Relaxed structures: R-3m Sb2Te3(0001) on Fm-3m HfO2(111)

3 cells of Sb2Te3(0001) on 4 of HfO2(111), with [1-100] along [10-1]; the film is strained by −3.9% and −3.9% in the plane and +4.1% along its normal. The learned potential PET-MAD placed the film on the substrate, for up to three pairs of terminations. DFT then relaxed up to 6 Å on each side of the interface, with the rest of the substrate held and the rest of the film rigid, and the same atoms of each slab alone.

The interface (28 Hf, 56 O, 18 Sb and 27 Te atoms), relaxed in r2SCAN+rVV10:
129
Lattice="7.1247 0 0 -3.5624 6.1702 0 0 0 64.8" pbc="T T F"
O 0.002 2.056 6.751
O 3.564 2.056 6.751
O -1.779 5.141 6.751
O 1.783 5.141 6.751
Hf 1.778 3.079 7.549
Hf 5.341 3.079 7.549
Hf -0.003 6.164 7.549
Hf 3.559 6.164 7.549
O 1.782 1.027 8.282
O 5.344 1.027 8.282
O 0.001 4.112 8.282
O 3.563 4.112 8.282
O 1.781 3.083 9.683
O 5.344 3.083 9.683
O 0 6.168 9.683
O 3.562 6.168 9.683
Hf 1.775 1.026 10.425
Hf 5.337 1.026 10.425
Hf -0.006 4.111 10.425
Hf 3.556 4.111 10.425
O 0 2.055 11.153
O 3.562 2.055 11.153
O -1.782 5.14 11.153
O 1.781 5.14 11.153
O 1.781 1.028 12.621
O 5.343 1.028 12.621
O 0 4.114 12.621
O 3.562 4.114 12.621
Hf 0 2.057 13.348
Hf 3.562 2.057 13.348
Hf -1.781 5.142 13.348
Hf 1.781 5.142 13.348
O 0 0 14.075
O 3.562 0 14.075
O -1.781 3.085 14.075
O 1.781 3.085 14.075
O 0 2.057 15.529
O 3.562 2.057 15.529
O -1.781 5.142 15.529
O 1.781 5.142 15.529
Hf 0 0 16.256
Hf 3.562 0 16.256
Hf -1.781 3.085 16.256
Hf 1.781 3.085 16.256
O 1.781 1.028 16.983
O 5.343 1.028 16.983
O 0 4.114 16.983
O 3.562 4.114 16.983
O 0 0 18.438
O 3.562 0 18.438
O -1.781 3.085 18.438
O 1.781 3.085 18.438
Hf 1.781 1.028 19.165
Hf 5.343 1.028 19.165
Hf 0 4.114 19.165
Hf 3.562 4.114 19.165
O 0 2.057 19.892
O 3.562 2.057 19.892
O -1.781 5.142 19.892
O 1.781 5.142 19.892
O 5.347 1.027 21.385
O 1.778 1.051 21.355
O 0.021 4.1 21.359
O 3.541 4.105 21.354
Hf 0.004 2.059 22.089
Hf 3.558 2.058 22.092
Hf -1.781 5.142 22.105
Hf 1.783 5.137 22.089
O -1.791 3.119 22.82
O -3.529 6.155 22.828
O -0.028 6.154 22.818
O 1.787 3.082 22.871
O -0.049 2.044 24.216
O 3.605 2.022 24.227
O 1.781 5.189 24.217
O -1.772 5.139 24.282
Hf -0.007 0.018 24.965
Hf 1.778 3.085 24.983
Hf 5.334 3.072 24.964
Hf 0.021 6.164 24.965
O 1.755 1.072 25.731
O 0.049 4.104 25.743
O 3.534 4.083 25.728
O 5.351 1.022 25.798
Te 2.931 0.888 28.817
Te -0.677 2.941 28.813
Te 2.889 5.038 28.82
Sb 5.278 0.902 30.564
Sb 1.717 2.958 30.6
Sb -1.846 5.011 30.571
Te 0.536 0.901 32.635
Te 4.083 2.963 32.633
Te 0.525 5.004 32.626
Sb 2.906 0.898 34.683
Sb -0.656 2.955 34.683
Sb 2.906 5.011 34.683
Te 5.276 0.901 36.453
Te 1.713 2.957 36.453
Te -1.849 5.014 36.453
Te 0.527 0.901 39.607
Te 4.089 2.958 39.607
Te 0.527 5.014 39.607
Sb 2.904 0.899 41.375
Sb -0.659 2.956 41.375
Sb 2.904 5.013 41.375
Te 5.275 0.899 43.433
Te 1.713 2.956 43.433
Te -1.849 5.013 43.433
Sb 0.531 0.898 45.49
Sb 4.094 2.955 45.49
Sb 0.531 5.011 45.49
Te 2.901 0.901 47.26
Te -0.662 2.957 47.26
Te 2.901 5.014 47.26
Te 5.277 0.901 50.414
Te 1.714 2.958 50.414
Te -1.848 5.014 50.414
Sb 0.529 0.899 52.182
Sb 4.091 2.956 52.182
Sb 0.529 5.013 52.182
Te 2.9 0.899 54.233
Te -0.662 2.956 54.233
Te 2.9 5.013 54.233
Sb 5.282 0.897 56.289
Sb 1.72 2.954 56.289
Sb -1.843 5.011 56.289
Te 0.526 0.897 58.056
Te 4.089 2.954 58.056
Te 0.526 5.01 58.056

The strained slab of R-3m Sb2Te3(0001) alone (18 Sb and 27 Te atoms), relaxed in r2SCAN+rVV10:
45
Lattice="7.1247 0 0 -3.5624 6.1702 0 0 0 43.2" pbc="T T F"
Te 2.901 0.89 6.978
Te -0.664 2.947 6.978
Te 2.901 5.005 6.98
Sb 5.279 0.896 8.746
Sb 1.718 2.951 8.744
Sb -1.844 5.01 8.743
Te 0.528 0.893 10.799
Te 4.09 2.952 10.798
Te 0.524 5.007 10.799
Sb 2.904 0.893 12.849
Sb -0.658 2.949 12.849
Sb 2.904 5.006 12.849
Te 5.274 0.895 14.619
Te 1.711 2.952 14.619
Te -1.851 5.009 14.619
Te 0.525 0.895 17.773
Te 4.087 2.952 17.773
Te 0.525 5.009 17.773
Sb 2.902 0.894 19.541
Sb -0.661 2.951 19.541
Sb 2.902 5.008 19.541
Te 5.274 0.894 21.6
Te 1.711 2.951 21.6
Te -1.851 5.007 21.6
Sb 0.529 0.893 23.657
Sb 4.092 2.949 23.657
Sb 0.529 5.006 23.657
Te 2.899 0.895 25.427
Te -0.664 2.952 25.427
Te 2.899 5.009 25.427
Te 5.274 0.895 28.581
Te 1.712 2.952 28.581
Te -1.85 5.009 28.581
Sb 0.527 0.894 30.349
Sb 4.089 2.951 30.349
Sb 0.527 5.008 30.349
Te 2.898 0.894 32.399
Te -0.664 2.951 32.399
Te 2.898 5.008 32.399
Sb 5.28 0.892 34.456
Sb 1.718 2.949 34.456
Sb -1.845 5.005 34.456
Te 0.524 0.892 36.222
Te 4.087 2.948 36.222
Te 0.524 5.005 36.222
